Relaxed structures: Fm-3m TaC(100) on P-62m TaN(11-20)

8 cells of TaC(100) on 3 of TaN(11-20), with [010] along [0001]; the film is strained by +0.9% and −2.2% in the plane and +0.4% along its normal. The learned potential PET-MAD placed the film on the substrate, for up to three pairs of terminations. DFT then relaxed up to 6 Å on each side of the interface, with the rest of the substrate held and the rest of the film rigid, and the same atoms of each slab alone.

The interface (48 C, 45 N and 93 Ta atoms), relaxed in r2SCAN+rVV10:
186
Lattice="8.7149 0 0 0 8.9941 0 0 0 38.4" pbc="T T F"
Ta 0.001 0.013 6.763
Ta 2.905 0.013 6.763
Ta 5.811 0.013 6.763
N 0.002 4.512 7.018
N 2.907 4.512 7.018
N 5.812 4.512 7.018
Ta 1.455 2.999 7.118
Ta 4.36 2.999 7.118
Ta 7.265 2.999 7.118
Ta 1.452 6.022 7.11
Ta 4.357 6.022 7.11
Ta 7.262 6.022 7.11
N 0.003 1.608 7.958
N 2.908 1.608 7.958
N 5.813 1.608 7.958
N 0 7.407 7.954
N 2.905 7.407 7.954
N 5.81 7.407 7.954
Ta 0 4.498 9.395
Ta 2.905 4.498 9.395
Ta 5.81 4.498 9.395
Ta 1.455 1.494 9.557
Ta 4.36 1.494 9.557
Ta 7.265 1.494 9.557
Ta 1.454 7.506 9.557
Ta 4.359 7.506 9.557
Ta 7.264 7.506 9.557
N 0.001 0.003 10.12
N 2.906 0.003 10.12
N 5.811 0.003 10.12
N 0.001 2.785 10.504
N 2.905 2.785 10.504
N 5.811 2.785 10.504
N 0.002 6.211 10.501
N 2.906 6.211 10.501
N 5.811 6.211 10.501
Ta 0 0 12.118
Ta 2.905 0 12.118
Ta 5.81 0 12.118
Ta 1.452 2.998 12.118
Ta 4.357 2.998 12.118
Ta 7.262 2.998 12.118
Ta 1.452 5.996 12.118
Ta 4.357 5.996 12.118
Ta 7.262 5.996 12.118
N 0 4.497 12.675
N 2.905 4.497 12.675
N 5.81 4.497 12.675
N 0 1.766 13.137
N 2.905 1.766 13.137
N 5.81 1.766 13.137
N 0 7.228 13.137
N 2.905 7.228 13.137
N 5.81 7.228 13.137
Ta 1.452 1.504 14.71
Ta 4.365 1.491 14.726
Ta 7.255 1.491 14.726
Ta 2.922 4.497 14.696
Ta 5.81 4.497 14.729
Ta 8.698 4.497 14.696
Ta 1.452 7.491 14.71
Ta 4.365 7.503 14.726
Ta 7.255 7.503 14.726
N 2.912 0 15.296
N 8.708 0 15.296
N 5.81 0 15.383
N 2.935 2.735 15.694
N 5.81 2.708 15.715
N 8.685 2.735 15.694
N 2.935 6.26 15.694
N 5.81 6.286 15.715
N 8.685 6.26 15.694
Ta 1.452 3.02 17.209
Ta 1.453 5.975 17.21
Ta 0.029 0 17.336
Ta 2.876 0 17.335
Ta 4.358 2.992 17.323
Ta 7.262 2.992 17.323
Ta 4.358 6.002 17.324
Ta 7.262 6.002 17.324
Ta 5.81 0 17.494
N 5.81 4.497 17.694
N 2.997 4.497 17.962
N 8.623 4.497 17.961
N 0.139 1.817 18.206
N 2.766 1.816 18.206
N 0.139 7.178 18.207
N 2.766 7.178 18.207
N 5.81 1.88 18.335
N 5.81 7.114 18.335
Ta 1.451 2.029 19.966
Ta 1.451 6.96 19.968
C 3.613 2.247 20.548
C 8.004 2.247 20.548
Ta 5.809 2.258 20.474
C 1.451 4.492 20.478
Ta 3.549 4.495 20.493
C 5.809 4.494 20.471
Ta 8.069 4.495 20.494
C 3.613 6.74 20.547
Ta 5.809 6.73 20.478
C 8.004 6.74 20.547
C 5.809 8.992 20.509
C 1.451 8.992 20.562
Ta 3.675 8.991 20.659
Ta 7.942 8.991 20.659
C 1.451 2.233 22.685
C 5.809 2.24 22.713
Ta 3.596 2.302 22.747
Ta 8.021 2.302 22.747
Ta 1.452 4.492 22.711
C 3.63 4.494 22.7
Ta 5.808 4.492 22.721
C 7.988 4.494 22.7
Ta 3.596 6.686 22.748
C 5.809 6.748 22.712
Ta 8.022 6.686 22.748
C 1.451 6.755 22.685
C 3.633 8.991 22.747
C 7.985 8.991 22.747
Ta 1.451 0 22.795
Ta 5.809 0 22.767
Ta 5.809 2.247 24.923
Ta 3.613 4.495 24.938
Ta 8.004 4.495 24.938
Ta 5.809 6.741 24.92
Ta 3.635 8.99 24.938
Ta 7.982 8.99 24.938
Ta 1.451 2.213 24.978
C 3.627 2.251 25.009
C 7.99 2.251 25.009
C 1.451 4.494 25
C 5.809 4.494 24.995
C 3.627 6.736 25.009
C 7.99 6.736 25.009
Ta 1.451 6.776 24.976
C 1.451 8.991 25.022
C 5.809 8.991 25.006
C 1.451 2.246 27.242
Ta 3.63 2.246 27.242
C 5.809 2.246 27.242
Ta 7.987 2.246 27.242
Ta 1.451 4.494 27.242
C 3.63 4.494 27.242
Ta 5.809 4.494 27.242
C 7.987 4.494 27.242
C 1.451 6.743 27.242
Ta 3.63 6.743 27.242
C 5.809 6.743 27.242
Ta 7.987 6.743 27.242
Ta 1.451 8.991 27.242
C 3.63 8.991 27.242
Ta 5.809 8.991 27.242
C 7.987 8.991 27.242
Ta 1.45 2.248 29.418
Ta 5.808 2.248 29.418
Ta 3.629 4.496 29.418
Ta 7.987 4.496 29.418
Ta 1.45 6.745 29.418
Ta 5.808 6.745 29.418
Ta 3.629 8.993 29.418
Ta 7.987 8.993 29.418
C 3.628 2.247 29.494
C 7.985 2.247 29.494
C 1.449 4.496 29.494
C 5.806 4.496 29.494
C 3.628 6.744 29.494
C 7.985 6.744 29.494
C 1.449 8.993 29.494
C 5.806 8.993 29.494
Ta 1.454 0.003 31.556
Ta 5.811 0.003 31.556
Ta 3.633 2.251 31.556
Ta 7.99 2.251 31.556
Ta 1.454 4.5 31.556
Ta 5.811 4.5 31.556
Ta 3.633 6.748 31.556
Ta 7.99 6.748 31.556
C 3.633 0.001 31.786
C 7.99 0.001 31.786
C 1.454 2.25 31.786
C 5.811 2.25 31.786
C 3.633 4.498 31.786
C 7.99 4.498 31.786
C 1.454 6.747 31.786
C 5.811 6.747 31.786

The strained slab of Fm-3m TaC(100) alone (48 C and 48 Ta atoms), relaxed in r2SCAN+rVV10:
96
Lattice="8.7149 0 0 0 8.9941 0 0 0 25.6" pbc="T T F"
C 3.626 2.233 7.146
C 7.984 2.233 7.146
C 1.447 4.482 7.146
C 5.805 4.482 7.146
C 3.626 6.73 7.147
C 7.984 6.73 7.147
C 1.447 8.979 7.146
C 5.805 8.979 7.147
Ta 1.447 2.233 7.338
Ta 5.805 2.233 7.338
Ta 3.626 4.481 7.338
Ta 7.984 4.482 7.337
Ta 1.447 6.73 7.338
Ta 5.805 6.73 7.338
Ta 3.626 8.979 7.337
Ta 7.984 8.979 7.338
C 1.448 2.233 9.414
C 5.805 2.234 9.414
C 3.626 4.482 9.414
C 7.984 4.482 9.413
C 1.447 6.731 9.414
C 5.805 6.731 9.414
C 3.626 8.979 9.413
C 7.984 8.979 9.414
Ta 3.626 2.232 9.478
Ta 7.984 2.234 9.478
Ta 1.447 4.482 9.478
Ta 5.806 4.482 9.478
Ta 3.626 6.731 9.478
Ta 7.984 6.729 9.478
Ta 1.448 8.979 9.478
Ta 5.804 8.979 9.478
Ta 1.447 2.235 11.634
Ta 5.805 2.233 11.635
Ta 3.626 4.485 11.634
Ta 7.984 4.48 11.635
Ta 1.448 6.73 11.634
Ta 5.805 6.732 11.634
Ta 3.627 8.979 11.635
Ta 7.984 8.98 11.635
C 3.626 2.235 11.696
C 7.984 2.233 11.696
C 1.448 4.482 11.696
C 5.805 4.482 11.696
C 3.626 6.731 11.696
C 7.984 6.731 11.696
C 1.447 8.979 11.696
C 5.805 8.979 11.696
C 1.447 2.233 13.914
Ta 3.626 2.233 13.914
C 5.805 2.233 13.914
Ta 7.984 2.233 13.914
Ta 1.447 4.482 13.914
C 3.626 4.482 13.914
Ta 5.805 4.482 13.914
C 7.984 4.482 13.914
C 1.447 6.73 13.914
Ta 3.626 6.73 13.914
C 5.805 6.73 13.914
Ta 7.984 6.73 13.914
Ta 1.447 8.979 13.914
C 3.626 8.979 13.914
Ta 5.805 8.979 13.914
C 7.984 8.979 13.914
Ta 1.447 2.235 16.089
Ta 5.804 2.235 16.089
Ta 3.625 4.484 16.089
Ta 7.983 4.484 16.089
Ta 1.447 6.732 16.089
Ta 5.804 6.732 16.089
Ta 3.625 8.981 16.089
Ta 7.983 8.981 16.089
C 3.624 2.235 16.166
C 7.981 2.235 16.166
C 1.445 4.484 16.166
C 5.802 4.484 16.166
C 3.624 6.732 16.166
C 7.981 6.732 16.166
C 1.445 8.98 16.166
C 5.802 8.98 16.166
Ta 3.629 2.239 18.227
Ta 7.986 2.239 18.227
Ta 1.45 4.487 18.227
Ta 5.808 4.487 18.227
Ta 3.629 6.736 18.227
Ta 7.986 6.736 18.227
Ta 1.45 8.984 18.227
Ta 5.808 8.984 18.227
C 1.45 2.237 18.457
C 5.808 2.237 18.457
C 3.629 4.486 18.457
C 7.986 4.486 18.457
C 1.45 6.734 18.457
C 5.808 6.734 18.457
C 3.629 8.983 18.457
C 7.986 8.983 18.457
